Relaxed structures from a DFT study of the etch step *NH + HBr(g) → Br (on 1 Zr) + *NH-H (HBr splitting its H-Br bond; once the site has reacted with 1 HBr) on bare ZrN(100)

They can include metastable forms and reference structures, such as a clean host or a free molecule. Learned potentials proposed many of the starting structures, and made any amorphous part.

A slab (BrHN52Zr52), relaxed in r2SCAN+rVV10 with the first 52 atoms held:
106
Lattice="11.6696 0 0 0 11.6696 0 0 0 22.5" pbc="T T F"
N 0 0 6
Zr 2.244 0.449 6
N 4.488 0.898 6
Zr 6.732 1.347 6
N 8.977 1.795 6
Zr 11.221 2.244 6
N 1.795 2.693 6
Zr 4.04 3.142 6
N 6.284 3.591 6
Zr 8.528 4.04 6
N 10.772 4.488 6
Zr 1.347 4.937 6
N 3.591 5.386 6
Zr 5.835 5.835 6
N 8.079 6.284 6
Zr 10.323 6.732 6
N 0.898 7.181 6
Zr 3.142 7.63 6
N 5.386 8.079 6
Zr 7.63 8.528 6
N 9.874 8.977 6
Zr 0.449 9.425 6
N 2.693 9.874 6
Zr 4.937 10.323 6
N 7.181 10.772 6
Zr 9.425 11.221 6
Zr 0 0 8.289
N 2.244 0.449 8.289
Zr 4.488 0.898 8.289
N 6.732 1.347 8.289
Zr 8.977 1.795 8.289
N 11.221 2.244 8.289
Zr 1.795 2.693 8.289
N 4.04 3.142 8.289
Zr 6.284 3.591 8.289
N 8.528 4.04 8.289
Zr 10.772 4.488 8.289
N 1.347 4.937 8.289
Zr 3.591 5.386 8.289
N 5.835 5.835 8.289
Zr 8.079 6.284 8.289
N 10.323 6.732 8.289
Zr 0.898 7.181 8.289
N 3.142 7.63 8.289
Zr 5.386 8.079 8.289
N 7.63 8.528 8.289
Zr 9.874 8.977 8.289
N 0.449 9.425 8.289
Zr 2.693 9.874 8.289
N 4.937 10.323 8.289
Zr 7.181 10.772 8.289
N 9.425 11.221 8.289
Zr 2.243 0.443 10.582
N 4.489 0.903 10.597
Zr 6.733 1.349 10.572
N 8.973 1.798 10.598
Zr 11.222 2.236 10.588
N 1.795 2.701 10.596
Zr 4.039 3.143 10.572
N 6.283 3.592 10.602
Zr 8.525 4.041 10.573
N 10.771 4.488 10.605
Zr 1.344 4.954 10.575
N 3.592 5.387 10.607
Zr 5.834 5.836 10.571
N 8.086 6.283 10.604
Zr 10.338 6.74 10.572
N 0.894 7.182 10.644
Zr 3.123 7.626 10.572
N 5.38 8.079 10.601
Zr 7.64 8.53 10.587
N 9.88 8.979 10.605
Zr 0.452 9.414 10.594
N 2.69 9.867 10.606
Zr 4.927 10.325 10.588
N 7.178 10.775 10.594
Zr 9.431 11.222 10.582
N 0.005 11.66 10.6
Zr 11.655 0.103 12.769
Zr 4.487 0.911 12.771
Zr 8.965 1.799 12.771
Zr 1.801 2.71 12.768
Zr 6.284 3.592 12.772
Zr 10.759 4.467 12.778
Zr 3.61 5.384 12.776
Zr 8.071 6.274 12.77
Zr 5.41 8.075 12.771
Zr 9.776 8.967 12.774
Zr 2.788 9.894 12.774
Zr 7.162 10.779 12.771
N 2.244 0.451 12.919
N 6.73 1.355 12.913
N 11.213 2.258 12.945
N 4.047 3.143 12.914
N 8.519 4.041 12.915
N 1.353 4.929 12.904
N 5.834 5.828 12.916
N 10.312 6.732 12.855
Zr 0.916 7.063 12.911
N 3.151 7.633 12.856
N 7.626 8.522 12.943
N 4.942 10.327 12.94
N 9.425 11.225 12.916
N 0.439 9.469 12.976
H 0.48 9.258 13.989
Br 0.841 7.439 15.609

A slab (BrHN52Zr52), relaxed in r2SCAN+rVV10 with the first 52 atoms held:
106
Lattice="11.6696 0 0 0 11.6696 0 0 0 22.5" pbc="T T F"
N 0 0 6
Zr 2.244 0.449 6
N 4.488 0.898 6
Zr 6.732 1.347 6
N 8.977 1.795 6
Zr 11.221 2.244 6
N 1.795 2.693 6
Zr 4.04 3.142 6
N 6.284 3.591 6
Zr 8.528 4.04 6
N 10.772 4.488 6
Zr 1.347 4.937 6
N 3.591 5.386 6
Zr 5.835 5.835 6
N 8.079 6.284 6
Zr 10.323 6.732 6
N 0.898 7.181 6
Zr 3.142 7.63 6
N 5.386 8.079 6
Zr 7.63 8.528 6
N 9.874 8.977 6
Zr 0.449 9.425 6
N 2.693 9.874 6
Zr 4.937 10.323 6
N 7.181 10.772 6
Zr 9.425 11.221 6
Zr 0 0 8.289
N 2.244 0.449 8.289
Zr 4.488 0.898 8.289
N 6.732 1.347 8.289
Zr 8.977 1.795 8.289
N 11.221 2.244 8.289
Zr 1.795 2.693 8.289
N 4.04 3.142 8.289
Zr 6.284 3.591 8.289
N 8.528 4.04 8.289
Zr 10.772 4.488 8.289
N 1.347 4.937 8.289
Zr 3.591 5.386 8.289
N 5.835 5.835 8.289
Zr 8.079 6.284 8.289
N 10.323 6.732 8.289
Zr 0.898 7.181 8.289
N 3.142 7.63 8.289
Zr 5.386 8.079 8.289
N 7.63 8.528 8.289
Zr 9.874 8.977 8.289
N 0.449 9.425 8.289
Zr 2.693 9.874 8.289
N 4.937 10.323 8.289
Zr 7.181 10.772 8.289
N 9.425 11.221 8.289
Zr 2.23 0.442 10.572
N 4.482 0.897 10.605
Zr 6.734 1.346 10.572
N 8.976 1.795 10.606
Zr 11.223 2.226 10.576
N 1.795 2.694 10.607
Zr 4.042 3.14 10.573
N 6.285 3.59 10.602
Zr 8.528 4.039 10.572
N 10.773 4.48 10.599
Zr 1.347 4.947 10.586
N 3.595 5.382 10.599
Zr 5.835 5.833 10.572
N 8.077 6.278 10.597
Zr 10.323 6.738 10.583
N 0.893 7.19 10.597
Zr 3.137 7.629 10.583
N 5.391 8.078 10.595
Zr 7.641 8.525 10.588
N 9.878 8.985 10.605
Zr 0.446 9.435 10.595
N 2.688 9.873 10.604
Zr 4.926 10.321 10.586
N 7.186 10.771 10.602
Zr 9.444 11.226 10.573
N 0.003 11.668 10.643
Zr 4.495 0.908 12.771
Zr 8.957 1.797 12.775
Zr 1.808 2.711 12.778
Zr 6.285 3.588 12.772
Zr 10.765 4.471 12.77
Zr 3.603 5.383 12.772
Zr 8.08 6.271 12.771
Zr 0.914 7.079 12.768
Zr 5.403 8.072 12.772
Zr 9.781 8.957 12.774
Zr 2.788 9.884 12.772
Zr 7.16 10.777 12.771
Zr 11.65 0.116 12.912
N 2.255 0.451 12.857
N 6.733 1.353 12.918
N 11.215 2.253 12.906
N 4.048 3.14 12.915
N 8.521 4.039 12.914
N 1.354 4.923 12.941
N 5.838 5.827 12.913
N 10.324 6.73 12.921
N 3.143 7.627 12.919
N 7.624 8.525 12.939
N 4.941 10.329 12.939
N 9.416 11.218 12.859
N 0.458 9.382 12.975
H 0.418 9.59 13.988
Br 0.051 11.398 15.609

A slab (BrHN52Zr52), relaxed in r2SCAN+rVV10 with the first 52 atoms held:
106
Lattice="11.6696 0 0 0 11.6696 0 0 0 25" pbc="T T F"
N 0 0 6
Zr 2.244 0.449 6
N 4.488 0.898 6
Zr 6.732 1.347 6
N 8.977 1.795 6
Zr 11.221 2.244 6
N 1.795 2.693 6
Zr 4.04 3.142 6
N 6.284 3.591 6
Zr 8.528 4.04 6
N 10.772 4.488 6
Zr 1.347 4.937 6
N 3.591 5.386 6
Zr 5.835 5.835 6
N 8.079 6.284 6
Zr 10.323 6.732 6
N 0.898 7.181 6
Zr 3.142 7.63 6
N 5.386 8.079 6
Zr 7.63 8.528 6
N 9.874 8.977 6
Zr 0.449 9.425 6
N 2.693 9.874 6
Zr 4.937 10.323 6
N 7.181 10.772 6
Zr 9.425 11.221 6
Zr 0 0 8.289
N 2.244 0.449 8.289
Zr 4.488 0.898 8.289
N 6.732 1.347 8.289
Zr 8.977 1.795 8.289
N 11.221 2.244 8.289
Zr 1.795 2.693 8.289
N 4.04 3.142 8.289
Zr 6.284 3.591 8.289
N 8.528 4.04 8.289
Zr 10.772 4.488 8.289
N 1.347 4.937 8.289
Zr 3.591 5.386 8.289
N 5.835 5.835 8.289
Zr 8.079 6.284 8.289
N 10.323 6.732 8.289
Zr 0.898 7.181 8.289
N 3.142 7.63 8.289
Zr 5.386 8.079 8.289
N 7.63 8.528 8.289
Zr 9.874 8.977 8.289
N 0.449 9.425 8.289
Zr 2.693 9.874 8.289
N 4.937 10.323 8.289
Zr 7.181 10.772 8.289
N 9.425 11.221 8.289
Zr 2.243 0.443 10.582
N 4.49 0.903 10.597
Zr 6.733 1.349 10.572
N 8.973 1.798 10.598
Zr 11.222 2.235 10.588
N 1.795 2.702 10.598
Zr 4.039 3.142 10.572
N 6.282 3.592 10.602
Zr 8.525 4.041 10.572
N 10.772 4.488 10.606
Zr 1.344 4.956 10.576
N 3.591 5.387 10.607
Zr 5.834 5.836 10.57
N 8.086 6.283 10.604
Zr 10.338 6.74 10.572
N 0.894 7.182 10.643
Zr 3.122 7.626 10.572
N 5.38 8.079 10.601
Zr 7.64 8.53 10.587
N 9.88 8.979 10.604
Zr 0.452 9.415 10.593
N 2.69 9.867 10.604
Zr 4.927 10.325 10.588
N 7.178 10.774 10.594
Zr 9.431 11.222 10.582
N 0.005 11.66 10.599
Zr 11.655 0.102 12.769
Zr 4.487 0.911 12.77
Zr 8.965 1.798 12.771
Zr 1.801 2.71 12.769
Zr 6.284 3.592 12.772
Zr 10.759 4.468 12.778
Zr 3.609 5.384 12.776
Zr 8.071 6.274 12.77
Zr 5.409 8.075 12.771
Zr 9.777 8.967 12.773
Zr 2.787 9.894 12.773
Zr 7.163 10.779 12.771
N 2.244 0.451 12.919
N 6.73 1.355 12.913
N 11.214 2.258 12.944
N 4.047 3.144 12.914
N 8.519 4.041 12.915
N 1.352 4.93 12.907
N 5.834 5.828 12.915
N 10.312 6.731 12.857
Zr 0.916 7.066 12.911
N 3.151 7.633 12.857
N 7.626 8.522 12.942
N 4.943 10.327 12.939
N 9.425 11.224 12.917
N 0.439 9.47 12.97
H 0.48 9.264 13.984
Br 0.833 7.48 15.608

A slab (Br2H2N52Zr52), relaxed in r2SCAN+rVV10 with the first 52 atoms held:
108
Lattice="11.6696 0 0 0 11.6696 0 0 0 25" pbc="T T F"
N 0 0 6
Zr 2.244 0.449 6
N 4.488 0.898 6
Zr 6.732 1.347 6
N 8.977 1.795 6
Zr 11.221 2.244 6
N 1.795 2.693 6
Zr 4.04 3.142 6
N 6.284 3.591 6
Zr 8.528 4.04 6
N 10.772 4.488 6
Zr 1.347 4.937 6
N 3.591 5.386 6
Zr 5.835 5.835 6
N 8.079 6.284 6
Zr 10.323 6.732 6
N 0.898 7.181 6
Zr 3.142 7.63 6
N 5.386 8.079 6
Zr 7.63 8.528 6
N 9.874 8.977 6
Zr 0.449 9.425 6
N 2.693 9.874 6
Zr 4.937 10.323 6
N 7.181 10.772 6
Zr 9.425 11.221 6
Zr 0 0 8.289
N 2.244 0.449 8.289
Zr 4.488 0.898 8.289
N 6.732 1.347 8.289
Zr 8.977 1.795 8.289
N 11.221 2.244 8.289
Zr 1.795 2.693 8.289
N 4.04 3.142 8.289
Zr 6.284 3.591 8.289
N 8.528 4.04 8.289
Zr 10.772 4.488 8.289
N 1.347 4.937 8.289
Zr 3.591 5.386 8.289
N 5.835 5.835 8.289
Zr 8.079 6.284 8.289
N 10.323 6.732 8.289
Zr 0.898 7.181 8.289
N 3.142 7.63 8.289
Zr 5.386 8.079 8.289
N 7.63 8.528 8.289
Zr 9.874 8.977 8.289
N 0.449 9.425 8.289
Zr 2.693 9.874 8.289
N 4.937 10.323 8.289
Zr 7.181 10.772 8.289
N 9.425 11.221 8.289
Zr 2.244 0.44 10.581
N 4.49 0.901 10.598
Zr 6.734 1.35 10.573
N 8.976 1.794 10.603
Zr 11.221 2.235 10.585
N 1.794 2.701 10.6
Zr 4.041 3.141 10.571
N 6.284 3.593 10.602
Zr 8.528 4.044 10.57
N 10.773 4.492 10.606
Zr 1.345 4.959 10.582
N 3.594 5.385 10.603
Zr 5.835 5.835 10.569
N 8.083 6.285 10.607
Zr 10.332 6.752 10.585
N 0.891 7.184 10.609
Zr 3.123 7.627 10.578
N 5.389 8.08 10.602
Zr 7.654 8.531 10.581
N 9.879 8.981 10.609
Zr 0.442 9.414 10.606
N 2.686 9.867 10.6
Zr 4.926 10.323 10.585
N 7.178 10.771 10.6
Zr 9.433 11.21 10.578
N 0.003 11.662 10.6
Zr 11.655 0.097 12.768
Zr 4.488 0.91 12.771
Zr 8.964 1.8 12.771
Zr 1.803 2.71 12.771
Zr 6.285 3.592 12.772
Zr 10.764 4.471 12.777
Zr 3.606 5.385 12.772
Zr 8.078 6.272 12.776
Zr 0.921 7.076 12.847
Zr 5.405 8.073 12.769
Zr 9.767 8.966 12.846
Zr 2.789 9.889 12.769
Zr 7.162 10.783 12.773
N 2.246 0.451 12.918
N 6.731 1.356 12.915
N 11.216 2.253 12.936
N 4.047 3.143 12.912
N 8.521 4.041 12.913
N 1.355 4.918 12.906
N 5.836 5.829 12.912
N 10.318 6.725 12.876
N 3.155 7.632 12.884
N 7.612 8.521 12.907
N 4.947 10.328 12.936
N 9.423 11.235 12.882
N 0.463 9.447 13.023
H 0.414 9.383 14.049
Br 0.959 7.129 15.719
Br 9.809 9.027 15.718
H 11.191 8.032 15.805

A slab (Br2H2N52Zr52), relaxed in r2SCAN+rVV10 with the first 52 atoms held:
108
Lattice="11.6696 0 0 0 11.6696 0 0 0 25" pbc="T T F"
N 0 0 6
Zr 2.244 0.449 6
N 4.488 0.898 6
Zr 6.732 1.347 6
N 8.977 1.795 6
Zr 11.221 2.244 6
N 1.795 2.693 6
Zr 4.04 3.142 6
N 6.284 3.591 6
Zr 8.528 4.04 6
N 10.772 4.488 6
Zr 1.347 4.937 6
N 3.591 5.386 6
Zr 5.835 5.835 6
N 8.079 6.284 6
Zr 10.323 6.732 6
N 0.898 7.181 6
Zr 3.142 7.63 6
N 5.386 8.079 6
Zr 7.63 8.528 6
N 9.874 8.977 6
Zr 0.449 9.425 6
N 2.693 9.874 6
Zr 4.937 10.323 6
N 7.181 10.772 6
Zr 9.425 11.221 6
Zr 0 0 8.289
N 2.244 0.449 8.289
Zr 4.488 0.898 8.289
N 6.732 1.347 8.289
Zr 8.977 1.795 8.289
N 11.221 2.244 8.289
Zr 1.795 2.693 8.289
N 4.04 3.142 8.289
Zr 6.284 3.591 8.289
N 8.528 4.04 8.289
Zr 10.772 4.488 8.289
N 1.347 4.937 8.289
Zr 3.591 5.386 8.289
N 5.835 5.835 8.289
Zr 8.079 6.284 8.289
N 10.323 6.732 8.289
Zr 0.898 7.181 8.289
N 3.142 7.63 8.289
Zr 5.386 8.079 8.289
N 7.63 8.528 8.289
Zr 9.874 8.977 8.289
N 0.449 9.425 8.289
Zr 2.693 9.874 8.289
N 4.937 10.323 8.289
Zr 7.181 10.772 8.289
N 9.425 11.221 8.289
Zr 2.234 0.445 10.581
N 4.485 0.902 10.601
Zr 6.735 1.347 10.572
N 8.976 1.798 10.602
Zr 11.224 2.228 10.595
N 1.795 2.698 10.601
Zr 4.038 3.142 10.573
N 6.283 3.592 10.603
Zr 8.528 4.04 10.572
N 10.772 4.483 10.602
Zr 1.344 4.952 10.587
N 3.592 5.383 10.604
Zr 5.833 5.835 10.569
N 8.082 6.28 10.602
Zr 10.334 6.737 10.579
N 0.892 7.189 10.633
Zr 3.127 7.623 10.58
N 5.383 8.079 10.598
Zr 7.638 8.528 10.585
N 9.88 8.982 10.602
Zr 0.45 9.424 10.574
N 2.688 9.869 10.602
Zr 4.929 10.325 10.585
N 7.182 10.772 10.597
Zr 9.439 11.227 10.582
N 0.005 11.66 10.621
Zr 11.655 0.099 12.837
Zr 4.492 0.912 12.77
Zr 8.964 1.798 12.776
Zr 1.8 2.714 12.777
Zr 6.284 3.59 12.772
Zr 10.764 4.467 12.778
Zr 3.604 5.384 12.776
Zr 8.074 6.271 12.771
Zr 5.408 8.074 12.77
Zr 9.766 8.962 12.765
Zr 2.8 9.893 12.765
Zr 7.159 10.779 12.77
N 2.253 0.449 12.889
N 6.731 1.355 12.917
N 4.048 3.143 12.914
N 8.519 4.04 12.914
N 1.353 4.929 12.943
N 5.835 5.826 12.914
N 10.314 6.736 12.881
Zr 0.914 7.074 12.856
N 3.147 7.636 12.881
N 7.621 8.522 12.94
N 0.445 9.445 12.88
N 4.945 10.329 12.939
N 9.42 11.217 12.89
N 11.214 2.258 12.951
H 0.473 9.322 13.898
Br 0.777 7.778 15.716
H 0.407 9.635 15.813
Br 0.097 11.205 15.796

A slab (Br2H2N52Zr52), relaxed in r2SCAN+rVV10 with the first 52 atoms held:
108
Lattice="11.6696 0 0 0 11.6696 0 0 0 25" pbc="T T F"
N 0 0 6
Zr 2.244 0.449 6
N 4.488 0.898 6
Zr 6.732 1.347 6
N 8.977 1.795 6
Zr 11.221 2.244 6
N 1.795 2.693 6
Zr 4.04 3.142 6
N 6.284 3.591 6
Zr 8.528 4.04 6
N 10.772 4.488 6
Zr 1.347 4.937 6
N 3.591 5.386 6
Zr 5.835 5.835 6
N 8.079 6.284 6
Zr 10.323 6.732 6
N 0.898 7.181 6
Zr 3.142 7.63 6
N 5.386 8.079 6
Zr 7.63 8.528 6
N 9.874 8.977 6
Zr 0.449 9.425 6
N 2.693 9.874 6
Zr 4.937 10.323 6
N 7.181 10.772 6
Zr 9.425 11.221 6
Zr 0 0 8.289
N 2.244 0.449 8.289
Zr 4.488 0.898 8.289
N 6.732 1.347 8.289
Zr 8.977 1.795 8.289
N 11.221 2.244 8.289
Zr 1.795 2.693 8.289
N 4.04 3.142 8.289
Zr 6.284 3.591 8.289
N 8.528 4.04 8.289
Zr 10.772 4.488 8.289
N 1.347 4.937 8.289
Zr 3.591 5.386 8.289
N 5.835 5.835 8.289
Zr 8.079 6.284 8.289
N 10.323 6.732 8.289
Zr 0.898 7.181 8.289
N 3.142 7.63 8.289
Zr 5.386 8.079 8.289
N 7.63 8.528 8.289
Zr 9.874 8.977 8.289
N 0.449 9.425 8.289
Zr 2.693 9.874 8.289
N 4.937 10.323 8.289
Zr 7.181 10.772 8.289
N 9.425 11.221 8.289
Zr 2.233 0.444 10.58
N 4.485 0.902 10.6
Zr 6.734 1.347 10.57
N 8.975 1.797 10.603
Zr 11.225 2.229 10.595
N 1.797 2.697 10.599
Zr 4.039 3.143 10.573
N 6.284 3.591 10.602
Zr 8.528 4.039 10.573
N 10.771 4.485 10.601
Zr 1.343 4.95 10.589
N 3.591 5.385 10.604
Zr 5.834 5.835 10.571
N 8.084 6.281 10.601
Zr 10.334 6.737 10.578
N 0.893 7.189 10.634
Zr 3.127 7.624 10.579
N 5.381 8.077 10.596
Zr 7.637 8.528 10.586
N 9.879 8.981 10.603
Zr 0.449 9.425 10.571
N 2.688 9.869 10.603
Zr 4.93 10.325 10.586
N 7.184 10.775 10.595
Zr 9.44 11.227 10.58
N 0.005 11.661 10.625
Zr 11.656 0.101 12.843
Zr 4.492 0.912 12.77
Zr 8.965 1.798 12.776
Zr 1.8 2.715 12.776
Zr 6.284 3.591 12.773
Zr 10.765 4.465 12.777
Zr 3.604 5.383 12.776
Zr 8.073 6.271 12.77
Zr 5.41 8.073 12.77
Zr 9.763 8.962 12.766
Zr 2.803 9.893 12.765
Zr 7.158 10.778 12.77
N 2.253 0.446 12.887
N 6.733 1.356 12.914
N 4.049 3.143 12.915
N 8.519 4.04 12.915
N 1.353 4.931 12.945
N 5.834 5.826 12.915
N 10.315 6.736 12.88
Zr 0.912 7.076 12.853
N 3.146 7.635 12.879
N 7.622 8.521 12.944
N 0.446 9.438 12.876
N 4.945 10.329 12.943
N 9.42 11.217 12.886
N 11.213 2.256 12.952
H 0.462 9.362 13.897
Br 0.779 7.771 15.735
H 0.422 9.548 15.806
Br 0.1 11.169 15.777
